Relaxed crystal structures

LiB3 (P42/mmc), relaxed in r2SCAN:
{"group": "P4_2/mmc", "cell": {"a": 4.218, "c": 8.488}, "sites": [["Li", "2c", 0, 0.5, 0], ["Li", "2f", 0.5, 0.5, 0.25], ["B", "4g", 0, 0, 0.1016], ["B", "8o", 0, 0.2939, 0.2486]]}

LiB3 (I4/mcm), relaxed in r2SCAN:
{"group": "I4/mcm", "cell": {"a": 5.975, "c": 8.325}, "sites": [["Li", "8h", 0.1821, 0.6821, 0], ["B", "8f", 0, 0, 0.1033], ["B", "16i", 0.1485, 0.1485, 0.25]]}

LiBC2 (Cmcm), relaxed in r2SCAN:
{"group": "Cmcm", "cell": {"a": 7.902, "b": 4.578, "c": 7.252}, "sites": [["Li", "8e", 0.166, 0, 0], ["B", "8g", 0.3343, 0.8403, 0.25], ["C", "4c", 0, 0.8378, 0.25], ["C", "4c", 0, 0.1564, 0.25], ["C", "8g", 0.1613, 0.6793, 0.25]]}

LiBC2 (Cmcm), relaxed in r2SCAN:
{"group": "Cmcm", "cell": {"a": 2.642, "b": 13.685, "c": 7.249}, "sites": [["Li", "8f", 0, 0.1553, -0.0067], ["B", "4c", 0, 0.7256, 0.25], ["B", "4c", 0, 0.3978, 0.25], ["C", "4c", 0, 0.0573, 0.25], ["C", "4c", 0, 0.6111, 0.25], ["C", "4c", 0, 0.2829, 0.25], ["C", "4c", 0, 0.9535, 0.25]]}
